Relaxed structures: amorphous Sb37Ge31Se32

A learned potential made each cell by melting and quenching, and DFT then relaxed it at 0 K.

A cell of the glass, with its volume free (Ge30Sb36Se31), relaxed in r2SCAN+rVV10:
97
Lattice="14.0707 0 0 0 14.0707 0 0 0 14.0707" pbc="T T T"
Sb 8.68 4.355 0.146
Ge 7.827 11.46 0.154
Se 13.145 11.032 0.291
Se 12.605 3.739 0.362
Ge 4.566 13.385 0.538
Ge 6.513 0.795 0.629
Ge 4.42 6.107 0.615
Sb 7.145 6.737 0.726
Sb 2.015 9.133 0.975
Se 4.683 9.51 1.15
Se 4.25 3.857 1.448
Sb 10.389 0.077 1.462
Sb 10.918 5.022 1.904
Sb 1.011 5.271 1.962
Sb 1.258 1.494 2.096
Se 13.43 7.323 2.129
Se 3.097 6.962 2.521
Ge 7.995 10.744 2.537
Sb 8.883 8.233 2.632
Sb 3.097 13.45 2.758
Se 7.176 1.155 2.89
Sb 13.06 0.041 3.061
Ge 9.938 12.126 3.259
Se 1.537 10.05 3.433
Se 11.634 10.374 3.496
Se 11.131 2.982 3.551
Sb 5.522 11.155 3.634
Ge 13.743 11.55 3.642
Se 6.589 5.505 3.743
Ge 5.105 0.687 3.992
Sb 13.19 7.555 4.806
Se 4.253 2.706 4.964
Sb 7.532 7.53 5.087
Se 5.396 9.095 5.154
Ge 11.906 4.347 5.332
Se 0.116 5.182 5.32
Se 10.802 6.461 5.29
Se 9.712 13.348 5.344
Ge 6.263 3.905 5.472
Se 5.732 13.112 5.681
Se 1.026 1.694 5.824
Sb 2.91 12.224 5.846
Sb 13.009 0.192 6.035
Se 8.125 2.549 5.951
Se 0.071 11.793 6.065
Se 2.229 8.253 6.514
Sb 8.455 11.625 6.823
Se 10.418 9.95 6.884
Se 11.602 3.057 7.269
Ge 2.249 0.243 7.4
Se 6.079 5.096 7.512
Sb 2.447 4.205 7.602
Ge 3.461 10.138 7.639
Ge 8.007 3.699 8.079
Sb 4.157 1.939 8.361
Ge 2.812 6.819 8.388
Sb 13.488 8.912 8.401
Ge 10.304 4.828 8.452
Sb 9.146 8.457 8.687
Se 11.373 7.185 9.158
Se 4.979 7.717 9.201
Sb 0.161 4.286 9.386
Se 1.585 10.363 9.466
Sb 4.653 12.349 9.477
Ge 8.792 12.603 9.467
Sb 0.436 0.253 9.552
Se 10.544 0.174 9.734
Sb 7.09 2.036 10.147
Sb 0.809 7.088 10.158
Ge 3.099 0.347 10.271
Ge 9.655 10.472 10.434
Se 10.925 3.901 10.657
Sb 12.308 10.304 10.667
Sb 3.573 4.88 10.928
Se 8.318 6.527 10.938
Ge 0.328 12.025 10.916
Sb 6.761 13.36 11.146
Ge 4.787 8.276 11.529
Sb 9.607 1.769 11.64
Sb 3.81 10.746 11.693
Sb 1.318 3.391 11.906
Sb 6.21 4.19 11.869
Sb 12.959 0.867 12.342
Ge 10.311 5.846 12.358
Ge 7.149 8.008 12.41
Ge 3.07 6.86 12.691
Ge 8.798 9.834 12.659
Sb 3.287 0.853 12.866
Ge 12.835 8.901 12.974
Sb 11.372 12.719 13.231
Sb 0.106 5.605 13.292
Ge 1.285 11.685 13.4
Ge 8.469 13.779 13.584
Ge 5.175 2.631 13.706
Ge 5.404 11.291 13.714
Se 10.502 8.539 13.754
Ge 0.914 0.119 13.899

A cell of the glass, with its volume free (Ge32Sb38Se33), relaxed in r2SCAN+rVV10:
103
Lattice="14.4377 0 0 0 14.4377 0 0 0 14.4377" pbc="T T T"
Sb 11.83 13.354 0.036
Ge 12.276 7.106 0.087
Sb 1.34 6.298 0.261
Sb 10.444 10.903 0.72
Sb 6.297 1.81 0.753
Sb 9.242 4.388 0.812
Sb 2.077 2.08 0.9
Ge 2.747 13.899 1.014
Ge 6.825 9.958 1.066
Se 4.965 8.19 1.514
Se 13.35 4.095 1.862
Sb 0.775 12.164 1.851
Se 5.171 4.096 1.974
Sb 9.024 1.638 2.129
Se 2.691 10.394 2.137
Se 4.84 13.864 2.223
Ge 12.615 6.345 2.504
Ge 7.291 4.989 2.632
Ge 5.96 11.75 2.654
Sb 8.321 13.236 2.872
Se 11.697 10.502 2.956
Ge 6.546 7.343 3.134
Se 7.963 9.207 3.238
Se 12.047 14.405 3.327
Se 10.404 5.997 3.597
Se 1.831 6.846 3.644
Se 1.421 0.62 3.925
Ge 10.727 12.452 3.912
Ge 2.242 9.142 4.155
Sb 13.708 3.749 4.427
Sb 2.04 2.974 4.879
Ge 7.424 3.965 4.9
Sb 5.72 1.876 5.038
Sb 14.012 6.599 5.017
Se 5.031 6.93 5.093
Ge 5.631 11.244 5.078
Se 3.432 12.241 5.062
Sb 13.896 13.781 5.123
Ge 7.693 0.026 5.165
Se 0.337 10.072 5.197
Ge 4.24 9.292 5.632
Ge 11.273 5.025 5.73
Sb 10.001 0.902 6.178
Se 11.288 12.117 6.189
Ge 9.366 3.479 6.294
Ge 6.807 5.867 6.432
Se 8.366 7.677 6.615
Ge 7.028 12.586 6.626
Se 13.218 1.287 6.8
Se 11.862 8.764 7.05
Sb 3.051 13.776 7.044
Ge 10.537 6.761 7.393
Sb 1.235 2.018 7.51
Ge 1.091 10.105 7.492
Sb 1.073 6.255 7.551
Ge 5.965 1.778 7.716
Se 3.368 9.33 7.842
Sb 9.164 11.501 7.818
Se 1.089 12.431 8.248
Ge 5.503 13.759 8.206
Se 4.21 3.263 8.548
Sb 8.103 3.201 8.688
Sb 11.972 3.563 8.809
Ge 0.165 4.103 8.781
Sb 13.829 8.324 8.772
Sb 9.307 14.262 8.839
Sb 5.962 5.197 8.901
Se 6.57 10.211 8.874
Sb 12.148 14.058 9.31
Sb 11.484 6.189 9.919
Sb 7.707 7.853 10.128
Sb 3.406 6.818 10.542
Se 5.447 13.503 10.576
Ge 2.319 1.658 10.741
Se 12.259 1.798 10.852
Ge 6.358 11.323 10.904
Se 1.001 3.714 11.009
Sb 9.109 5.499 11.309
Se 1.6 8.517 11.252
Sb 7.951 1.466 11.427
Sb 11.775 9.517 11.408
Sb 0.241 11.958 11.639
Sb 11.862 12.409 11.72
Ge 5.583 7.877 11.805
Ge 9.145 9.293 11.857
Se 8.545 11.597 11.867
Ge 1.153 14.425 12.321
Ge 10.236 2.577 12.458
Se 5.036 10.137 12.484
Sb 3.79 2.237 12.982
Sb 3.365 5.169 12.951
Se 13.778 5.929 13.061
Sb 7.262 3.697 13.222
Se 3.307 13.477 13.154
Se 7.644 14.226 13.52
Ge 10.088 6.395 13.623
Sb 2.234 8.969 13.765
Sb 5.861 6.273 14.008
Se 8.67 8.296 14.045
Ge 12.442 9.528 13.995
Ge 0.199 10.738 14.015
Ge 9.842 0.705 14.172
Se 0.012 0.956 14.27

A cell of the glass, with its volume free (Ge30Sb36Se31), relaxed in r2SCAN+rVV10:
97
Lattice="14.0334 0 0 0 14.0334 0 0 0 14.0334" pbc="T T T"
Ge 9.819 6.905 0.093
Sb 8.698 10.968 0.291
Ge 10.835 4.708 0.374
Sb 13.481 4.873 0.694
Ge 2.236 7.13 0.705
Se 4.072 8.768 0.714
Sb 10.08 13.43 0.667
Ge 1.874 13.498 1.286
Ge 4.313 14.002 1.394
Se 6.488 3.22 1.456
Se 12.262 12.179 1.462
Se 12.935 8.689 1.565
Sb 12.907 2.017 1.658
Sb 9.904 8.907 1.95
Se 5.414 11.967 1.959
Se 1.456 11.279 2.086
Ge 3.632 10.441 2.36
Sb 5.328 5.249 2.645
Se 7.483 8.383 2.841
Ge 5.036 1.918 2.898
Se 0.784 0.826 2.951
Sb 9.937 4.548 2.954
Se 1.866 6.656 3.031
Se 3.355 3.566 3.224
Ge 10.701 1.992 3.291
Sb 9.08 13.919 3.33
Ge 13.621 7.319 3.38
Ge 11.369 12.479 3.677
Sb 7.773 10.651 4.121
Ge 12.164 5.388 4.297
Se 3.729 9.49 4.535
Se 3.315 13.558 4.619
Sb 10.585 10.124 4.727
Se 13.825 9.31 4.77
Se 13.648 3.578 4.867
Sb 7.005 4.585 4.965
Se 6.159 2.044 5.113
Ge 11.923 1.933 5.436
Sb 13.197 13.507 5.378
Ge 3.65 11.558 5.79
Se 5.051 5.908 6.073
Sb 6.635 9.357 6.387
Se 2.296 3.292 6.587
Ge 11.846 6.342 6.582
Se 9.496 6.764 6.642
Ge 2.017 0.195 6.781
Ge 13.382 8.318 6.877
Se 5.75 11.767 6.938
Se 11.578 12.077 6.972
Ge 9.65 13.652 7.228
Ge 4.649 2.865 7.325
Se 1.808 11.617 7.284
Ge 10.763 2.821 7.543
Se 1.519 7.526 7.506
Ge 8.305 3.736 7.739
Sb 9.278 9.245 7.7
Se 4.169 0.548 8.092
Ge 5.981 6.361 8.32
Sb 12.598 4.526 8.507
Se 8.401 12.01 8.632
Se 4.757 8.53 8.795
Se 7.288 1.799 8.864
Sb 1.392 3.329 9.004
Se 10.962 0.913 9.106
Sb 12.451 9.12 9.319
Se 0.571 0.835 9.515
Se 4.484 4.759 9.579
Ge 0.987 8.378 9.669
Sb 3.814 12.236 9.657
Sb 8.622 5.132 10.1
Sb 8.432 8.002 10.298
Ge 8.923 1.177 10.477
Sb 12.59 11.723 10.583
Se 1.05 6.304 10.942
Ge 8.268 12.787 10.914
Ge 2.331 0.055 11.039
Ge 4.437 8.235 11.141
Sb 2.472 10.085 11.131
Sb 11.295 4.897 11.162
Ge 3.435 6.016 11.301
Sb 4.046 2.054 11.57
Sb 10.883 7.811 11.805
Sb 9.991 10.868 11.778
Sb 5.801 12.029 11.867
Ge 6.982 4.163 12.063
Sb 0.006 3.419 12.291
Sb 6.677 8.685 12.576
Sb 9.139 2.625 12.785
Sb 0.187 10.854 12.88
Sb 12.704 0.949 12.988
Ge 0.888 13.475 13.024
Ge 5.261 0.27 13.128
Sb 13.948 7.535 13.404
Se 7.567 0.657 13.733
Sb 2.365 2.697 13.818
Sb 3.785 5.147 13.784
Sb 7.257 6.207 13.908

A cell of the glass, with its volume free (Ge32Sb38Se33), relaxed in r2SCAN+rVV10:
103
Lattice="14.361 0 0 0 14.361 0 0 0 14.361" pbc="T T T"
Sb 11.46 1.637 0.043
Ge 3.59 6.911 0.148
Ge 9.479 4.85 0.55
Ge 8.56 11.111 0.526
Sb 1.416 1.154 0.635
Ge 1.101 10.524 0.648
Se 8.998 2.362 0.668
Sb 6.037 7.468 1.067
Sb 11.86 12.709 1.076
Sb 5.651 2.157 1.267
Ge 2.303 5.257 1.505
Ge 12.926 4.276 1.849
Se 4.98 9.75 1.789
Sb 8.321 13.379 1.903
Sb 14.341 6.547 1.96
Sb 9.415 9.002 1.982
Sb 4.393 12.934 2.429
Se 14.157 2.395 2.534
Sb 3.401 1.283 2.825
Ge 11.378 10.677 2.767
Se 14.213 13.385 2.936
Ge 0.681 11.108 3.012
Sb 10.109 1.675 3.196
Se 10.993 4.261 3.346
Ge 5.877 6.081 3.366
Ge 7.247 2.141 3.508
Ge 3.479 5.561 3.723
Se 13.308 9.6 3.736
Ge 4.192 9.175 3.939
Sb 6.714 12.607 4.083
Se 2.401 7.678 4.318
Sb 2.905 11.47 4.493
Ge 7.267 4.429 4.584
Sb 8.27 9.692 4.618
Se 10.559 11.85 4.738
Sb 10.028 7.323 5.006
Se 6.084 7.995 4.981
Ge 13.46 13.878 5.287
Se 5.91 1.242 5.364
Se 11.781 1.258 5.47
Se 3.101 4.143 5.587
Sb 13.309 4.107 5.71
Se 1.056 0.867 5.864
Ge 5.395 3.544 6.099
Se 13.786 6.694 6.218
Sb 12.525 11.483 6.467
Sb 8.767 14.274 6.533
Sb 8.746 5.462 6.76
Sb 3.436 13.312 6.799
Sb 11.154 8.755 7.187
Ge 11.191 4.494 7.308
Se 5.436 11.613 7.269
Sb 1.542 9.765 7.468
Sb 4.191 8.66 7.976
Ge 0.269 1.34 8.087
Se 0.077 3.707 8.079
Sb 10.658 12.782 8.253
Ge 6.887 13.316 8.269
Se 8.613 1.81 8.386
Sb 8.759 9.752 8.414
Se 1.571 12.251 8.352
Sb 12.463 6.516 8.531
Ge 12.34 0.456 8.588
Se 5.036 0.535 8.728
Ge 10.922 2.506 8.735
Se 2.731 6.675 8.758
Sb 5.568 3.125 8.852
Ge 8.585 7.109 8.933
Se 6.317 6.288 9.382
Sb 0.843 8.202 9.81
Ge 1.78 0.997 10.103
Se 3.021 3.245 10.081
Se 12.784 10.351 10.127
Sb 4.797 9.798 10.574
Sb 7.852 12.596 10.669
Sb 10.278 9.768 10.921
Ge 3.432 13.541 10.893
Se 10.769 3.274 10.966
Sb 10.304 6.891 11.001
Ge 12.667 14.295 10.985
Ge 5.84 7.47 11.415
Ge 2.316 9.639 11.526
Se 0.011 1.501 11.736
Ge 13.506 12.029 11.729
Sb 7.87 0.859 11.816
Ge 1.637 12.015 11.753
Ge 10.596 1.078 11.945
Ge 5.614 12.101 12.148
Se 3.96 6.132 12.233
Sb 4.288 3.109 12.497
Sb 8.134 7.334 12.898
Se 3.625 0.585 12.974
Se 7.816 4.761 13.1
Se 10.229 12.022 13.429
Sb 14.097 7.075 13.486
Se 6.829 10.288 13.458
Sb 1.763 3.724 13.786
Ge 1.961 8.607 13.758
Se 12.173 8.866 13.818
Se 12.02 4.151 13.933
Ge 13.287 10.995 13.987
Se 2.326 12.315 14.096
Sb 6.441 14.09 14.175

A cell of the glass, with its volume free (Ge30Sb36Se31), relaxed in r2SCAN+rVV10:
97
Lattice="14.0688 0 0 0 14.0688 0 0 0 14.0688" pbc="T T T"
Se 10.062 4.802 0.32
Sb 4.57 12.945 0.291
Ge 4.21 4.419 0.452
Se 6.054 2.903 0.649
Sb 0.257 4.804 0.678
Sb 7.932 14.027 0.719
Ge 2.221 3 0.765
Ge 4.077 8.83 0.783
Se 7.564 9.855 0.784
Sb 1.436 8.668 0.862
Ge 9.157 11.664 1.078
Ge 5.049 6.582 1.365
Sb 10.742 7.09 1.526
Sb 13.533 13.009 1.527
Ge 8.145 7.66 1.718
Sb 11.55 3.182 1.862
Sb 4.852 10.875 2.359
Sb 7.727 3.774 2.451
Ge 0.529 10.68 2.459
Se 3.011 1.662 2.565
Sb 9.685 1.152 2.748
Sb 1.53 6.442 2.68
Ge 1.422 14.028 3.123
Ge 9.767 11.779 3.428
Sb 6.543 6.322 3.566
Se 0.018 3.523 3.849
Sb 2.555 11.72 3.845
Sb 11.772 13.485 3.8
Se 10.344 9.525 3.893
Se 5.902 13.886 3.856
Sb 11.036 5.737 4.101
Ge 13.349 7.147 4.082
Ge 6.629 2.086 4.362
Sb 13.168 9.794 4.531
Ge 7.643 12.409 4.744
Se 3.777 7.724 5.04
Sb 6.242 10.13 4.975
Se 5.012 3.633 5.362
Se 0.873 0.085 5.459
Ge 13.849 2.181 5.694
Sb 9.163 7.271 5.785
Sb 2.097 4.983 5.957
Sb 1.709 9.088 6.045
Se 11.553 1.93 6.311
Se 0.137 6.742 6.331
Se 8.033 1.643 6.359
Sb 4.18 11.235 6.679
Sb 8.694 4.731 7.088
Ge 12.446 11.542 7.147
Sb 5.378 7.193 7.228
Sb 8.087 13.227 7.25
Se 4.271 0.993 7.526
Ge 6.034 2.949 7.514
Se 0.98 3.203 7.494
Sb 11.517 4.201 7.642
Ge 10.218 8.37 8.018
Se 12.383 9.258 8.171
Se 0.637 11.769 8.177
Ge 5.514 13.071 8.169
Se 8.401 9.897 8.289
Sb 3.24 5.795 8.549
Sb 1.945 8.35 8.94
Sb 4.632 9.413 8.918
Se 11.105 12.888 8.957
Ge 3.954 2.63 9.488
Se 13.654 1.122 9.601
Ge 8.536 5.603 9.57
Se 10.486 6.909 9.949
Sb 11.214 2.479 9.978
Ge 8.981 11.747 9.975
Sb 7.752 1.767 10.136
Se 6.453 6.516 10.15
Ge 0.213 11.297 10.526
Ge 4.605 13.056 10.536
Ge 1.656 2.188 10.747
Se 0.527 4.401 10.749
Ge 12.727 13.209 10.743
Se 5.334 1.352 11.22
Se 8.747 3.9 11.291
Ge 12.889 9.226 11.336
Ge 2.643 11.431 11.259
Se 9.96 10.186 11.556
Sb 1.434 8.262 11.882
Ge 7.261 8.114 11.954
Sb 8.801 13.937 12.035
Sb 12.204 4.162 12.1
Se 3.887 5.059 12.214
Sb 4.732 9.259 12.232
Sb 6.202 11.759 12.335
Ge 1.586 5.71 12.544
Ge 11.355 13.908 12.68
Se 2.178 1.428 12.998
Ge 10.871 11.5 13.352
Se 2.227 11.964 13.573
Sb 12.832 1.795 13.743
Se 12.74 10.101 13.742
Se 7.019 6.475 13.908

A cell of the glass, with its volume free (Ge32Sb38Se33), relaxed in r2SCAN+rVV10:
103
Lattice="14.386 0 0 0 14.386 0 0 0 14.386" pbc="T T T"
Se 3.5 2.291 0.035
Ge 0.567 0.129 0.061
Se 8.483 2.837 0.128
Ge 2.379 9.074 0.087
Ge 4.129 0.012 0.196
Ge 13.518 6.842 0.301
Se 9.47 10.362 0.622
Se 5.473 6.428 0.781
Ge 10.842 2.098 1.067
Ge 5.963 8.788 1.151
Se 2.317 13.286 1.24
Ge 7.73 5.987 1.499
Se 6.048 13.699 1.473
Se 0.591 8.363 1.556
Se 14.028 1.628 1.747
Ge 9.303 12.625 1.737
Se 3.864 9.716 1.893
Sb 11.776 5.738 2.062
Ge 6.977 2.211 2.185
Sb 2.068 5.143 2.19
Se 11.594 12.145 2.45
Ge 8.089 8.162 2.663
Sb 3.424 2.866 3.329
Se 7.562 4.429 3.256
Se 8.686 0.952 3.622
Ge 10.479 7.628 3.565
Sb 1.128 1.019 3.797
Sb 14.054 5.416 3.896
Se 8.311 11.326 3.91
Sb 3.715 6.746 4.009
Sb 10.164 2.991 4.279
Sb 11.515 13.871 4.316
Se 12.118 9.123 4.397
Sb 5.779 11.844 4.445
Se 7.087 7.765 4.851
Sb 1.215 7.995 4.886
Sb 5.619 0.269 5.319
Se 2.498 10.314 5.362
Sb 14.218 2.987 5.491
Ge 9.162 6.678 5.502
Sb 3.739 4.453 5.748
Se 13.491 12.79 5.686
Sb 9.431 12.543 5.967
Ge 11.767 2.048 6.327
Ge 8.884 4.266 6.26
Sb 3.054 13.633 6.353
Sb 11.309 10.417 6.511
Ge 6.305 4.284 6.687
Se 5.988 10.895 6.823
Sb 4.129 8.986 6.86
Sb 2.276 1.93 7.309
Sb 12.948 5.718 7.3
Se 1.003 7.401 7.385
Ge 12.836 14.361 7.393
Se 6.985 0.312 7.529
Sb 9.377 8.48 7.459
Ge 6.391 6.387 8.083
Sb 10.754 3.744 8.194
Sb 1.157 11.411 8.168
Ge 6.171 2.426 8.305
Se 10.906 13.483 8.627
Ge 0.397 0.652 8.765
Sb 0.426 4.305 9.041
Sb 4.13 12.921 8.976
Sb 11.65 7.556 9.081
Ge 7.296 9.315 9.34
Sb 13.233 9.985 9.447
Sb 3.344 10.131 9.449
Se 4.069 2.049 9.486
Se 4.373 6.096 9.514
Se 7.733 11.774 9.558
Sb 8.452 5.565 9.744
Se 13.532 2.265 10.03
Ge 7.499 3.117 10.266
Ge 11.545 11.902 10.366
Sb 1.567 13.25 10.353
Sb 1.521 7.57 10.787
Se 8.954 1.304 10.903
Ge 3.766 4.118 10.975
Se 9.142 8.726 10.997
Ge 9.265 11.107 11.205
Ge 14.339 5.548 11.324
Ge 5.245 7.843 11.293
Ge 12.08 6.481 11.484
Se 12.883 13.424 11.605
Ge 14.27 9.349 11.833
Sb 10.381 4.519 12.044
Ge 7.039 6.179 11.994
Se 6.035 3.784 12.132
Se 4.921 13.664 12.448
Sb 1.736 1.69 12.57
Sb 1.618 11.128 12.802
Sb 3.232 6.969 12.986
Ge 8.605 0.833 13.216
Sb 12.09 8.546 13.169
Se 6.076 9.762 13.286
Se 12.277 3.166 13.397
Ge 8.04 11.157 13.352
Sb 0.285 4.34 13.72
Sb 9.136 6.52 13.718
Ge 6.98 13.397 13.664
Sb 13.545 12.268 13.873
Se 10.646 14.384 14.066
